Relaxed surfaces of PBeNO2 (P21)

Miller indices refer to the conventional cell with roughly a = 5.2 Å, b = 4.6 Å, c = 5.0 Å, beta = 121.1°. A slab's termination, or an adsorbate's site, needn't be the most stable one. Unless it was free, the lattice is the bulk crystal's, which may come from another functional.

A (10-1) slab (6 Be, 6 N, 12 O and 6 P atoms), relaxed in r2SCAN:
30
Lattice="4.5767 0 0 0 5.1102 0 0 0 25.1205" pbc="T T F"
O 3.97 1.358 6.893
Be 0.848 1.751 7.17
O 1.293 3.199 7.262
N 1.729 0.551 7.853
P 3.309 0.828 8.17
P 1.006 4.273 8.298
N 4.01 4.511 8.589
O 3.475 1.846 9.287
Be 3.249 3.36 9.64
O 1.635 3.78 9.657
O 3.924 3.626 11.142
Be 0.957 4.018 11.17
O 1.237 0.393 11.585
N 1.723 2.862 12.196
P 3.292 3.131 12.501
P 1.004 1.464 12.619
N 4.011 1.734 12.924
O 3.525 4.202 13.535
Be 3.246 0.577 13.951
O 1.636 0.969 13.979
O 3.923 0.815 15.464
Be 0.96 1.235 15.48
O 1.186 2.75 15.834
N 1.722 0.084 16.531
P 3.295 0.323 16.822
P 1.021 3.767 16.951
N 4.018 4.045 17.268
O 3.582 1.397 17.859
Be 3.136 2.844 17.951
O 1.682 3.237 18.228
